Relaxed point defects in ZrNa2O3 (C2/m)

Each is one defect in a periodic cell, named by the atoms that it adds and removes. Nearby atoms may have rearranged, and its site needn't be the most stable one. Unless it was free, the lattice is the bulk crystal's, which may come from another functional.

Na in place of one O atom (Na25O35Zr12, charge +3), loosely relaxed in r2SCAN:
72
Lattice="0 -9.7203 0 -8.4401 -4.8602 0.0221 3.8097 0 -10.8994" pbc="T T T"
Zr -4.612 -6.557 -10.854
Na -1.841 -4.806 -10.854
Zr 1.07 -3.279 -10.869
Na 1.011 -9.73 -10.844
O -3.587 -7.96 -9.754
O -0.727 -3.024 -9.777
O -1.136 -9.755 -9.689
O 2.093 -7.894 -9.705
O -0.755 -6.66 -9.729
O -3.94 -4.855 -9.748
O 1.843 -4.872 -9.722
O 2.05 -1.803 -9.749
Na -4.441 -9.787 -9.025
Na 0.06 -11.302 -8.126
Na 0.064 -8.167 -8.118
Na -2.772 -6.446 -8.12
Na -5.56 -4.863 -8.095
Na 0.037 -4.878 -8.135
Na -2.738 -3.495 -8.076
Na 2.63 -3.165 -8.029
Na 2.484 -6.54 -7.947
Na -2.264 -9.671 -7.772
O -4.406 -9.753 -6.76
O -4.787 -12.807 -6.611
O -1.935 -11.573 -6.636
O 1.158 -9.737 -6.59
O -1.915 -7.915 -6.556
O -4.766 -6.652 -6.593
O -1.627 -4.892 -6.584
O 0.868 -3.09 -6.588
O 0.843 -6.681 -6.537
Zr -3.719 -11.381 -5.484
Zr -3.724 -8.089 -5.454
Na -3.727 -4.885 -5.466
Zr -6.549 -12.995 -5.366
Na -6.533 -9.745 -5.398
Zr -6.533 -6.5 -5.417
Zr -0.899 -6.502 -5.396
Zr -0.898 -3.26 -5.424
Na -0.885 -9.738 -5.339
O -5.467 -11.544 -4.275
O -3.005 -9.742 -4.347
O -5.489 -7.959 -4.295
O -2.713 -6.673 -4.286
O -2.693 -3.084 -4.319
O 0.138 -1.813 -4.288
O 0.144 -7.96 -4.227
O -5.791 -4.886 -4.229
O -0.17 -4.871 -4.23
Na -7.386 -11.318 -2.754
Na -1.872 -11.287 -2.761
Na -4.662 -9.685 -2.814
Na -7.383 -8.163 -2.801
Na -1.907 -8.21 -2.786
Na -1.972 -4.9 -2.835
Na -4.49 -3.378 -2.843
Na 0.892 -0.168 -2.809
Na -4.655 -6.426 -2.746
O -3.754 -11.513 -1.227
O -0.785 -9.78 -1.232
O -6.275 -9.704 -1.179
O -1.091 -6.723 -1.18
O -1.048 -3.033 -1.171
O -3.827 -7.949 -1.108
O -6.653 -6.65 -1.119
O -3.531 -4.866 -1.122
O -6.814 -12.514 -0.712
Na 0.002 -4.878 -0.744
Zr -5.341 -11.274 -0.117
Zr -0.194 -8.281 -0.12
Zr -5.605 -8.054 -0.002
Zr -2.83 -6.49 -0.01

Na in place of one O atom (Na25O35Zr12, charge -1), loosely relaxed in r2SCAN:
72
Lattice="0 -9.7203 0 -8.4401 -4.8602 0.0221 3.8097 0 -10.8994" pbc="T T T"
Zr -1.871 -11.347 -10.866
Zr -1.872 -8.097 -10.867
O 2.011 -7.952 -9.753
O -3.588 -11.424 -9.727
O -1.071 -9.722 -9.712
O -3.587 -8.018 -9.727
O -0.776 -6.657 -9.748
O 1.731 -4.862 -9.734
O -0.779 -3.069 -9.743
O 2.007 -1.768 -9.747
Na -1.742 -4.867 -8.93
Na -5.545 -11.273 -8.223
Na 0.066 -11.261 -8.208
Na -2.78 -9.723 -8.169
Na 2.816 -9.722 -8.216
Na -5.546 -8.171 -8.226
Na 0.062 -8.183 -8.209
Na -3.034 -12.751 -8.033
Na -3.04 -6.689 -8.031
Na 0.438 -4.862 -7.925
O -1.577 -4.864 -6.651
O -4.481 -9.723 -6.578
O 1.163 -9.724 -6.598
O 0.868 -6.657 -6.58
O 0.869 -3.069 -6.58
O -4.794 -12.75 -6.55
O -1.966 -11.483 -6.543
O -1.968 -7.961 -6.545
O -4.795 -6.697 -6.548
Na -3.737 -4.864 -5.488
Zr -3.752 -11.332 -5.379
Na -0.92 -9.722 -5.433
Zr -3.752 -8.115 -5.379
Zr 1.896 -8.093 -5.435
Zr -0.927 -6.502 -5.427
Zr -0.927 -3.224 -5.427
Zr 1.895 -1.632 -5.435
Na -6.542 -9.723 -5.333
O 0.115 -7.923 -4.299
O -2.707 -6.634 -4.3
O -5.807 -4.861 -4.252
O -0.193 -4.862 -4.28
O -2.708 -3.093 -4.301
O 0.117 -1.802 -4.3
O -5.517 -11.507 -4.245
O -3.014 -9.722 -4.229
O -5.516 -7.936 -4.244
Na 0.855 -9.726 -2.765
Na -1.896 -11.26 -2.689
Na -1.895 -8.187 -2.692
Na -4.649 -6.419 -2.726
Na 0.902 -6.404 -2.673
Na -1.875 -4.866 -2.72
Na -4.649 -3.307 -2.729
Na 0.908 -3.322 -2.677
Na -4.665 -9.722 -2.637
O -0.888 -9.722 -1.333
O -6.698 -12.781 -1.157
O -3.889 -11.521 -1.161
O -6.373 -9.724 -1.176
O -3.89 -7.925 -1.157
O -6.698 -6.659 -1.157
O -1.119 -6.618 -1.225
O -3.566 -4.861 -1.206
O -1.119 -3.103 -1.216
Na -5.622 -4.861 -0.433
Na -2.842 -9.722 -0.035
Zr -0.016 -8.199 -0.021
Zr -2.78 -6.506 -0.042
Na -0.024 -4.862 -0.043
Zr -2.783 -3.217 -0.042
Zr -0.016 -1.527 -0.023

Na in place of one O atom (Na25O35Zr12, charge +2, atomic moments summing to 0.3 μB), loosely relaxed in r2SCAN:
72
Lattice="0 -9.7203 0 -8.4401 -4.8602 0.0221 3.8097 0 -10.8994" pbc="T T T"
Na 1.009 -9.74 -10.873
Zr -4.613 -6.53 -10.858
Na -1.811 -4.859 -10.872
Zr 1.038 -3.267 -10.872
O -0.75 -3.063 -9.757
O -1.101 -9.76 -9.715
O -3.597 -7.966 -9.748
O 2.073 -7.937 -9.737
O -0.748 -6.685 -9.737
O -3.901 -4.865 -9.734
O 1.821 -4.876 -9.722
O 2.047 -1.809 -9.743
Na -4.409 -9.863 -9.019
Na 0.077 -11.294 -8.161
Na 0.023 -4.875 -8.162
Na 0.065 -8.185 -8.138
Na -2.776 -6.425 -8.136
Na -5.553 -4.861 -8.115
Na -2.75 -3.398 -8.119
Na 2.517 -6.581 -7.994
Na 2.655 -3.179 -8.042
Na -2.287 -9.685 -7.818
O -4.412 -9.735 -6.716
O -4.784 -12.804 -6.585
O -1.929 -11.539 -6.596
O 1.162 -9.729 -6.593
O -1.925 -7.916 -6.563
O 0.847 -6.676 -6.56
O -4.766 -6.645 -6.585
O -1.634 -4.874 -6.594
O 0.865 -3.077 -6.588
Zr -3.724 -11.374 -5.46
Na -3.728 -4.873 -5.454
Zr -6.546 -12.98 -5.372
Na -6.531 -9.734 -5.416
Zr -3.732 -8.085 -5.445
Zr -6.535 -6.492 -5.411
Zr -0.902 -6.487 -5.412
Zr -0.905 -3.247 -5.429
Na -0.89 -9.729 -5.339
O -5.482 -11.525 -4.276
O -3.005 -9.729 -4.319
O -5.493 -7.946 -4.285
O 0.133 -7.944 -4.252
O -2.703 -6.663 -4.29
O -2.696 -3.076 -4.3
O 0.138 -1.802 -4.284
O -5.795 -4.875 -4.236
O -0.169 -4.861 -4.248
Na -7.415 -11.3 -2.755
Na -4.667 -9.701 -2.774
Na -7.405 -8.158 -2.782
Na -1.886 -8.2 -2.765
Na -1.956 -4.871 -2.819
Na -4.592 -3.355 -2.767
Na -1.869 -11.269 -2.743
Na -4.659 -6.418 -2.721
Na 0.944 -0.078 -2.745
O -3.813 -11.521 -1.177
O -6.307 -9.741 -1.175
O -0.752 -9.745 -1.188
O -1.05 -6.718 -1.181
O -1.061 -3.027 -1.173
O -3.839 -7.947 -1.128
O -6.657 -6.677 -1.119
O -3.515 -4.88 -1.128
O -6.7 -12.727 -1.017
Na -0.015 -4.856 -0.619
Zr -5.481 -11.349 -0.075
Zr -0.071 -8.203 -0.084
Zr -5.609 -8.098 0.008
Zr -2.804 -6.518 -0.008

Na in place of one Zr atom (Na25O36Zr11, charge -3), loosely relaxed in r2SCAN:
72
Lattice="0 -9.7203 0 -8.4401 -4.8602 0.0221 3.8097 0 -10.8994" pbc="T T T"
Na -1.849 -4.835 -10.882
Zr -1.822 -8.088 -10.844
O -1.019 -9.671 -9.718
O -3.584 -7.999 -9.725
O -0.844 -6.621 -9.733
O 1.74 -4.847 -9.712
O -0.769 -3.073 -9.711
O 2.032 -1.788 -9.726
O -3.457 -11.356 -9.62
O 1.835 -7.893 -9.631
O -3.824 -5.04 -9.601
Na -5.46 -11.293 -8.305
Na 0.081 -11.245 -8.256
Na 2.805 -9.632 -8.313
Na 0.005 -4.881 -8.26
Na -2.795 -3.352 -8.288
Na -2.747 -9.712 -8.206
Na -5.53 -8.185 -8.239
Na 0.055 -8.143 -8.221
Na -2.755 -6.447 -8.206
O -4.768 -12.79 -6.587
O -1.937 -11.518 -6.586
O -4.451 -9.722 -6.595
O 1.173 -9.726 -6.602
O -1.947 -7.938 -6.56
O -4.764 -6.68 -6.566
O 0.854 -6.652 -6.57
O -1.637 -4.878 -6.601
O 0.867 -3.07 -6.601
Zr -3.718 -11.355 -5.458
Zr 1.9 -8.084 -5.451
Na -3.73 -4.87 -5.468
Na 1.905 -4.866 -5.451
Zr -0.907 -3.24 -5.465
Na -0.898 -9.731 -5.415
Zr -3.729 -8.101 -5.417
Zr -6.531 -6.494 -5.43
Zr -0.903 -6.496 -5.423
O -5.48 -11.515 -4.315
O -2.992 -9.735 -4.281
O -5.499 -7.931 -4.276
O 0.133 -7.933 -4.287
O -2.689 -6.659 -4.298
O -5.801 -4.862 -4.28
O -0.179 -4.859 -4.286
O -2.685 -3.079 -4.317
O 0.138 -1.822 -4.319
Na -1.871 -11.306 -2.676
Na -1.881 -4.851 -2.672
Na -4.68 -3.282 -2.659
Na -7.43 -14.49 -2.565
Na -4.631 -9.738 -2.62
Na -1.832 -8.211 -2.595
Na -4.709 -6.385 -2.625
Na 0.837 -6.43 -2.579
Na 0.902 -3.323 -2.64
O -6.462 -12.753 -1.25
O -0.799 -9.903 -1.278
O -1.167 -6.494 -1.263
O -3.779 -11.478 -1.15
O -6.368 -9.712 -1.168
O -3.863 -7.931 -1.163
O -6.654 -6.646 -1.158
O -3.609 -4.813 -1.163
O -1.046 -3.134 -1.151
Na -8.437 -12.954 0.022
Zr -5.715 -11.403 0.015
Na -2.776 -9.694 0.002
Zr -2.713 -6.54 0.003
Zr -8.433 -6.373 0.022
Na 0.001 -4.899 -0.002
Zr -2.814 -3.227 -0.033

Na in place of one Zr atom (Na25O36Zr11, charge -2, atomic moments summing to 0.8 μB), loosely relaxed in r2SCAN:
72
Lattice="0 -9.7203 0 -8.4401 -4.8602 0.0221 3.8097 0 -10.8994" pbc="T T T"
Zr -1.827 -8.08 -10.865
Na -1.853 -4.833 -10.877
O -1.03 -9.685 -9.719
O -3.588 -7.988 -9.729
O -0.829 -6.625 -9.733
O 1.734 -4.851 -9.716
O -0.762 -3.068 -9.722
O 2.033 -1.793 -9.733
O -3.457 -11.359 -9.632
O 1.84 -7.892 -9.644
O -3.827 -5.035 -9.609
Na -5.483 -11.282 -8.269
Na 2.821 -9.642 -8.279
Na -2.784 -3.349 -8.256
Na 0.074 -11.249 -8.225
Na -2.74 -9.7 -8.178
Na -5.542 -8.184 -8.21
Na 0.034 -8.152 -8.198
Na -2.759 -6.444 -8.183
Na 0.02 -4.874 -8.22
O -4.768 -12.788 -6.592
O -1.939 -11.52 -6.596
O -4.449 -9.723 -6.598
O 1.172 -9.725 -6.609
O -1.946 -7.94 -6.566
O -4.762 -6.677 -6.57
O 0.853 -6.658 -6.576
O -1.638 -4.878 -6.602
O 0.867 -3.07 -6.603
Zr -3.715 -11.358 -5.457
Zr 1.903 -8.09 -5.451
Na -3.73 -4.872 -5.465
Na 1.905 -4.868 -5.451
Zr -0.909 -3.238 -5.463
Na -0.899 -9.732 -5.416
Zr -3.727 -8.097 -5.417
Zr -6.53 -6.493 -5.43
Zr -0.909 -6.496 -5.424
O -5.479 -11.52 -4.306
O -2.99 -9.735 -4.28
O -5.499 -7.933 -4.274
O 0.136 -7.929 -4.286
O -2.686 -6.661 -4.287
O -5.801 -4.862 -4.272
O -0.181 -4.86 -4.282
O -2.686 -3.082 -4.31
O 0.138 -1.819 -4.316
Na -1.865 -11.305 -2.699
Na -4.645 -9.732 -2.659
Na -4.704 -6.387 -2.659
Na -1.888 -4.845 -2.698
Na -4.664 -3.294 -2.68
Na 0.914 -3.322 -2.669
Na -7.449 -14.502 -2.599
Na -1.838 -8.21 -2.624
Na 0.851 -6.422 -2.61
O -0.802 -9.899 -1.272
O -6.471 -12.747 -1.234
O -6.358 -9.713 -1.162
O -3.866 -7.925 -1.157
O -6.653 -6.649 -1.152
O -1.165 -6.502 -1.245
O -3.6 -4.825 -1.16
O -3.791 -11.481 -1.15
O -1.039 -3.128 -1.147
Na -8.438 -12.968 0.019
Zr -5.658 -11.382 -0.001
Na -2.774 -9.694 -0.005
Zr -2.767 -6.512 0.003
Zr -8.435 -6.395 0.02
Na 0.001 -4.896 -0.002
Zr -2.808 -3.227 -0.015

Zr in place of one O atom (Na24O35Zr13, charge +2, atomic moments summing to 1.4 μB), loosely relaxed in r2SCAN:
72
Lattice="0 -9.7203 0 -8.4401 -4.8602 0.0221 3.8097 0 -10.8994" pbc="T T T"
Na -4.618 -9.64 -10.858
Zr -4.607 -6.451 -10.874
O -1.035 -9.631 -9.799
O -3.541 -7.856 -9.754
O 2.039 -7.854 -9.831
O -0.738 -6.596 -9.811
O 1.727 -4.801 -9.76
O 2.036 -1.724 -9.761
O -0.836 -3.066 -9.668
O -3.807 -4.715 -9.547
Zr -2.68 -12.737 -8.519
Na 2.503 -9.577 -8.478
Na -2.419 -6.503 -8.355
Na 0.11 -11.186 -8.21
Na -2.748 -9.531 -8.183
Na 0.044 -8.135 -8.239
Na 2.762 -6.329 -8.173
Na 0.095 -4.835 -8.172
Na 2.865 -3.313 -8.203
Na -3.876 -5.03 -7.21
O -1.994 -11.564 -6.792
O -4.702 -12.794 -6.699
O 1.181 -9.705 -6.666
O -1.701 -4.847 -6.681
O -4.459 -9.704 -6.608
O -1.958 -7.901 -6.625
O -4.829 -6.751 -6.58
O 0.859 -6.643 -6.649
O 0.841 -3.048 -6.637
Zr -3.737 -11.314 -5.476
Na -0.912 -9.711 -5.497
Zr 1.89 -8.091 -5.51
Zr -0.912 -6.503 -5.476
Na 1.9 -4.842 -5.482
Zr -0.897 -3.237 -5.482
Zr 1.885 -1.633 -5.465
Zr -3.735 -8.095 -5.431
Na -3.685 -4.81 -4.845
O -5.475 -11.521 -4.369
O 0.146 -7.912 -4.355
O -0.193 -4.836 -4.351
O -2.967 -9.724 -4.316
O -5.51 -7.914 -4.269
O -2.657 -6.67 -4.298
O -5.829 -4.842 -4.294
O -2.633 -2.971 -4.329
O 0.101 -1.779 -4.35
Na -1.834 -11.234 -2.755
Na -4.671 -9.678 -2.76
Na 0.93 -9.692 -2.773
Na 0.952 -6.344 -2.785
Na 0.962 -3.266 -2.752
Na -4.745 -12.95 -2.679
Na -1.857 -8.143 -2.74
Na -4.734 -6.383 -2.703
Na -1.735 -4.802 -2.65
O -6.67 -12.685 -1.212
O -3.808 -11.494 -1.163
O -6.385 -9.655 -1.19
O -0.684 -9.709 -1.153
O -3.833 -7.862 -1.213
O -6.669 -6.577 -1.16
O -0.985 -6.551 -1.187
O -3.526 -4.775 -1.208
O -1.008 -3.011 -1.112
Zr -5.593 -11.241 -0.079
Na -2.802 -9.661 -0.121
Zr -5.589 -8.036 -0.07
Zr -0.002 -8.02 -0.115
Na -5.606 -4.805 -0.116
Zr -2.798 -6.419 -0.048
Zr -2.795 -3.179 -0.009

Zr in place of one O atom (Na24O35Zr13, charge +4), loosely relaxed in r2SCAN:
72
Lattice="0 -9.7203 0 -8.4401 -4.8602 0.0221 3.8097 0 -10.8994" pbc="T T T"
Na -4.634 -9.723 -10.833
Na 1.025 -9.722 -10.841
O 2.082 -7.9 -9.757
O 2.082 -1.824 -9.756
O -3.587 -11.513 -9.727
O -1.095 -9.724 -9.724
O -3.589 -7.933 -9.726
O -0.806 -6.613 -9.674
O 1.675 -4.863 -9.694
O -0.809 -3.117 -9.674
Zr -1.594 -4.867 -9.182
Na -5.571 -11.299 -8.126
Na 0.029 -11.231 -8.119
Na -2.76 -9.722 -8.109
Na 2.807 -9.723 -8.134
Na 0.038 -8.213 -8.123
Na -5.57 -8.146 -8.126
Na -3.143 -12.714 -7.933
Na -3.149 -6.734 -7.932
Na 0.718 -4.86 -7.674
O -1.685 -4.865 -7.232
O -1.997 -11.467 -6.561
O -4.513 -9.72 -6.562
O -1.998 -7.974 -6.56
O -4.815 -12.785 -6.505
O 1.171 -9.721 -6.538
O -4.816 -6.655 -6.505
O 0.854 -6.714 -6.536
O 0.853 -3.007 -6.534
Na -0.955 -9.72 -5.48
Zr -6.532 -12.97 -5.367
Zr -3.777 -11.312 -5.363
Zr -3.776 -8.13 -5.362
Zr -0.925 -6.615 -5.421
Zr -6.531 -6.471 -5.366
Na -3.757 -4.861 -5.403
Zr -0.923 -3.103 -5.417
Na -6.56 -9.721 -5.268
O -0.317 -4.86 -4.469
O 0.036 -7.93 -4.26
O -2.713 -6.644 -4.296
O -2.713 -3.078 -4.296
O 0.037 -1.788 -4.258
O -5.531 -11.492 -4.221
O -3.017 -9.72 -4.207
O -5.531 -7.95 -4.22
O -5.857 -4.86 -4.112
Na 0.614 -9.717 -2.93
Na -4.521 -6.527 -2.797
Na 0.935 -6.372 -2.758
Na -1.897 -4.861 -2.793
Na 0.938 -3.35 -2.759
Na -4.523 -3.197 -2.8
Na -1.921 -11.268 -2.71
Na -4.702 -9.721 -2.682
Na -1.917 -8.174 -2.714
Na -5.767 -4.863 -1.416
O -6.71 -12.671 -1.175
O -6.709 -6.774 -1.172
O -1.044 -6.625 -1.167
O -1.045 -3.103 -1.165
O -3.853 -11.539 -1.072
O -6.377 -9.724 -1.134
O -3.853 -7.906 -1.07
O -3.558 -4.862 -1.137
O -0.645 -9.723 -1.044
Zr 0.007 -8.002 -0.06
Zr 0.004 -1.724 -0.062
Zr -5.649 -11.304 -0.009
Zr -5.65 -8.143 -0.007
Zr -2.764 -6.485 -0.012
Zr -2.765 -3.239 -0.01

Zr in place of one O atom (Na24O35Zr13, charge +6), loosely relaxed in r2SCAN:
72
Lattice="0 -9.7203 0 -8.4401 -4.8602 0.0221 3.8097 0 -10.8994" pbc="T T T"
Zr -4.601 -12.879 -10.857
Zr 1.126 -6.48 -10.863
Na 1.03 -9.759 -10.785
O 2.089 -7.945 -9.752
O -3.57 -11.521 -9.722
O -1.102 -9.741 -9.689
O -0.721 -6.719 -9.716
O -3.81 -4.907 -9.658
O 1.75 -4.889 -9.703
O -0.793 -3.188 -9.696
O 2.131 -1.883 -9.69
Zr -1.744 -4.973 -9.547
Na -5.592 -11.31 -8.066
Na 0.021 -11.308 -8.06
Na 0.038 -8.241 -8.098
Na 2.811 -0.013 -8.083
Na -2.664 -9.905 -7.988
Na 2.636 -3.355 -7.965
Na -3.095 -12.853 -7.929
Na -3.212 -6.669 -7.908
Na 0.518 -4.899 -7.751
O -1.733 -4.997 -7.621
O -4.504 -9.768 -6.582
O -2.024 -8.015 -6.633
O 0.878 -6.741 -6.562
O -4.802 -12.848 -6.509
O -1.983 -11.55 -6.544
O 1.164 -9.77 -6.502
O -4.845 -6.703 -6.501
O 0.843 -3.057 -6.484
Na -0.96 -9.752 -5.494
Zr -0.919 -6.664 -5.475
Zr -6.528 -12.994 -5.388
Zr -3.778 -11.375 -5.37
Zr -3.773 -8.189 -5.388
Na -3.769 -4.896 -5.37
Na -6.577 -9.755 -5.283
Zr -6.52 -6.504 -5.321
Zr -0.9 -3.104 -5.331
O -0.35 -4.913 -4.518
O -2.684 -6.688 -4.353
O 0.03 -7.938 -4.295
O -2.721 -3.117 -4.261
O -5.528 -11.538 -4.217
O -3.005 -9.764 -4.239
O -5.502 -7.969 -4.164
O 0.059 -1.82 -4.164
O -5.871 -4.897 -4.065
Na 0.491 -9.645 -3.03
Na -4.312 -6.537 -2.879
Na -4.719 -9.808 -2.772
Na -1.874 -4.902 -2.814
Na -4.519 -3.226 -2.773
Na -7.465 -11.324 -2.738
Na -1.979 -11.275 -2.723
Na -1.903 -8.2 -2.734
Na -7.463 -8.217 -2.65
Na -5.842 -5.069 -1.729
O -0.761 -9.706 -1.164
O -3.732 -7.977 -1.167
O -6.629 -12.854 -1.062
O -6.332 -9.754 -1.119
O -0.99 -6.65 -1.135
O -3.621 -4.908 -1.076
O -1.02 -3.087 -1.125
O -3.815 -11.54 -1.033
O -6.695 -6.805 -0.546
Zr -5.34 -8.255 -0.109
Zr -0.19 -1.515 -0.107
Zr -5.625 -11.391 0.002
Na -8.411 -9.742 -0.041
Zr -2.779 -3.296 -0.009

Zr in place of one O atom (Na24O35Zr13, charge -2), loosely relaxed in r2SCAN:
72
Lattice="0 -9.7203 0 -8.4401 -4.8602 0.0221 3.8097 0 -10.8994" pbc="T T T"
Zr 3.769 -8.082 -10.858
Zr -1.838 -11.211 -10.809
Na 0.99 -9.682 -10.771
Zr -1.857 -7.895 -10.773
Zr -4.483 -6.409 -10.773
Zr 0.798 -6.443 -10.825
Zr 1.071 -3.161 -10.816
Zr -1.837 -5.016 -10.641
O -3.605 -11.495 -9.664
O -3.718 -8.074 -9.668
O 2.011 -7.912 -9.673
O 1.722 -4.807 -9.691
O -0.824 -3.129 -9.655
O -1.051 -9.745 -9.567
O 1.968 -1.762 -9.615
O -0.756 -6.59 -9.322
Na 0.05 -11.296 -8.158
Na -2.829 -9.7 -8.193
Na -5.547 -8.191 -8.193
Na 0.101 -8.237 -8.154
Na 2.863 -6.389 -8.227
Na 2.835 -0.02 -8.181
Na -2.748 -6.516 -8.062
Na 0.073 -4.857 -8.068
Na -2.744 -3.295 -8.116
O -4.777 -12.78 -6.551
O 1.16 -9.75 -6.58
O -4.469 -9.745 -6.556
O -1.956 -11.547 -6.532
O -1.957 -7.974 -6.485
O -4.774 -6.717 -6.526
O 0.856 -6.66 -6.502
O -1.648 -4.898 -6.485
O 0.842 -3.12 -6.534
Na -0.924 -9.756 -5.487
Zr -6.537 -12.967 -5.417
Zr -3.725 -11.358 -5.431
Zr -3.731 -8.133 -5.381
Zr -0.919 -6.521 -5.357
Na -3.735 -4.889 -5.436
Zr -0.925 -3.276 -5.359
Zr 1.896 -1.683 -5.442
Na -6.544 -9.753 -5.337
O -5.785 -4.903 -4.326
O 0.111 -1.809 -4.278
O -5.485 -11.557 -4.238
O -3.006 -9.757 -4.214
O -5.512 -7.972 -4.244
O 0.138 -7.987 -4.244
O -2.71 -6.689 -4.223
O -0.18 -4.891 -4.196
O -2.691 -3.069 -4.242
Na 0.434 -9.825 -2.87
Na -4.307 -12.705 -2.698
Na -4.544 -6.638 -2.669
Na -1.913 -11.243 -2.564
Na -4.685 -9.666 -2.565
Na -7.539 -8.179 -2.55
Na 0.909 -6.405 -2.611
Na -1.849 -4.904 -2.576
Na -1.972 -8.17 -2.543
Na -5.819 -4.618 -2.282
O -6.633 -6.452 -1.34
O -3.747 -4.746 -1.234
O -1.1 -3.119 -1.179
O -6.613 -12.764 -1.083
O -6.431 -9.741 -1.145
O -0.854 -9.684 -1.106
O -3.821 -8.021 -1.084
O -1.077 -6.632 -1.144
O -3.842 -11.412 -1.033
Na -0.049 -4.864 -0.005

Zr in place of one O atom (Na24O35Zr13, charge -4), loosely relaxed in r2SCAN:
72
Lattice="0 -9.7203 0 -8.4401 -4.8602 0.0221 3.8097 0 -10.8994" pbc="T T T"
Zr -1.764 -8.097 -10.877
Zr -1.989 -11.401 -10.715
O 2.074 -1.745 -9.795
O -0.949 -9.59 -9.708
O 2.015 -7.89 -9.702
O -3.53 -7.841 -9.74
O -0.75 -6.549 -9.717
O -3.908 -4.886 -9.655
O 1.757 -4.817 -9.741
O -0.597 -3.12 -9.749
Zr -4.147 -12.043 -8.78
Na -2.063 -3.854 -8.368
Na 2.74 -9.777 -8.252
Na -5.483 -8.104 -8.265
Na -0.033 -11.246 -8.176
Na 0.111 -8.146 -8.196
Na 0.109 -4.832 -8.181
Na -2.63 -9.472 -8.128
Na -2.826 -6.43 -8.132
Na 2.288 -5.909 -7.847
O -5.068 -12.843 -6.828
O 1.095 -9.788 -6.606
O -1.981 -7.922 -6.558
O -4.773 -6.647 -6.599
O -1.576 -4.919 -6.564
O 0.914 -3.155 -6.595
O -1.684 -11.479 -6.49
O -4.641 -9.625 -6.541
O 0.776 -6.645 -6.529
Zr -3.727 -11.438 -5.77
Na -3.742 -4.874 -5.537
Zr 1.89 -1.639 -5.492
Zr -6.511 -12.949 -5.387
Na -0.897 -9.72 -5.385
Zr -3.748 -8.147 -5.377
Zr -0.9 -3.236 -5.402
Zr -0.939 -6.515 -5.348
Na -6.557 -9.703 -5.238
O -2.743 -3.129 -4.404
O -5.525 -11.501 -4.316
O -2.962 -9.722 -4.335
O 0.085 -7.974 -4.252
O -2.74 -6.623 -4.254
O -5.767 -4.875 -4.297
O -5.501 -7.906 -4.235
O -0.157 -4.907 -4.188
O 0.19 -1.839 -4.239
Na -1.875 -11.297 -2.802
Na -7.482 -11.248 -2.655
Na -4.64 -9.882 -2.697
Na -1.899 -8.234 -2.709
Na -4.662 -6.378 -2.696
Na -7.45 -4.869 -2.733
Na -1.875 -4.875 -2.714
Na -4.668 -3.256 -2.739
Na -7.451 -8.17 -2.645
O -0.778 -9.845 -1.355
O -6.574 -12.817 -1.292
O -3.69 -11.498 -1.286
O -1.138 -6.616 -1.324
O -3.817 -7.881 -1.161
O -6.604 -6.583 -1.182
O -3.544 -4.825 -1.211
O -0.947 -3.096 -1.204
O -6.332 -9.643 -1.146
Zr -8.369 -12.949 -0.153
Na -2.812 -9.71 -0.06
Zr -8.396 -6.409 -0.052
Na -5.577 -4.828 -0.092
Zr -2.795 -3.149 -0.114
Na -8.415 -9.653 -0.013
Zr -2.719 -6.447 -0.004

Zr in place of one O atom (Na24O35Zr13, charge +3, atomic moments summing to 0.7 μB), loosely relaxed in r2SCAN:
72
Lattice="0 -9.7203 0 -8.4401 -4.8602 0.0221 3.8097 0 -10.8994" pbc="T T T"
Na -4.61 -9.66 -10.865
Zr 1.005 -3.198 -10.891
O -1.069 -9.657 -9.789
O -3.551 -7.855 -9.757
O 2.041 -7.858 -9.831
O -0.741 -6.604 -9.81
O 1.74 -4.811 -9.764
O 2.045 -1.729 -9.774
O -0.827 -3.072 -9.679
O -3.708 -4.595 -9.471
Zr -2.617 -12.764 -8.457
Na 2.531 -9.578 -8.474
Na -2.435 -6.503 -8.35
Na 0.135 -11.182 -8.215
Na -2.762 -9.493 -8.181
Na 0.036 -8.144 -8.225
Na 2.753 -6.344 -8.159
Na 0.123 -4.844 -8.158
Na 2.851 -3.316 -8.195
Na -3.897 -5.025 -7.153
O -2.02 -11.576 -6.862
O -4.71 -12.785 -6.681
O 1.183 -9.702 -6.671
O 0.855 -6.642 -6.65
O -1.709 -4.816 -6.73
O -4.455 -9.709 -6.623
O -1.96 -7.898 -6.633
O -4.843 -6.763 -6.588
O 0.832 -3.041 -6.64
Zr -3.769 -11.307 -5.458
Na -0.917 -9.711 -5.5
Zr 1.881 -8.094 -5.511
Zr -0.918 -6.505 -5.491
Na 1.897 -4.84 -5.491
Zr -0.887 -3.238 -5.471
Zr 1.883 -1.632 -5.467
Zr -3.739 -8.091 -5.437
Na -3.695 -4.795 -4.81
O -5.485 -11.513 -4.353
O 0.132 -7.905 -4.357
O -0.201 -4.831 -4.366
O -2.969 -9.721 -4.321
O -5.513 -7.914 -4.274
O -2.662 -6.66 -4.31
O -5.84 -4.839 -4.289
O -2.631 -2.957 -4.346
O 0.091 -1.776 -4.349
Na -1.855 -11.239 -2.765
Na -4.672 -9.653 -2.782
Na 0.916 -9.709 -2.782
Na -7.458 -8.138 -2.755
Na -1.864 -8.14 -2.765
Na 0.957 -6.353 -2.798
Na -4.744 -12.96 -2.684
Na -4.733 -6.389 -2.71
Na -1.734 -4.815 -2.659
O -3.795 -11.494 -1.171
O -6.375 -9.66 -1.199
O -3.833 -7.869 -1.205
O -6.672 -6.591 -1.162
O -0.973 -6.564 -1.18
O -3.521 -4.779 -1.203
O -6.668 -12.67 -1.141
O -0.66 -9.692 -1.107
O -0.999 -3.027 -1.125
Zr -5.548 -11.216 -0.123
Na -2.796 -9.662 -0.109
Zr -5.586 -8.028 -0.074
Zr -0.032 -8.016 -0.117
Na -5.614 -4.811 -0.122
Zr -2.812 -6.422 -0.041
Zr 0.005 -1.653 -0.027
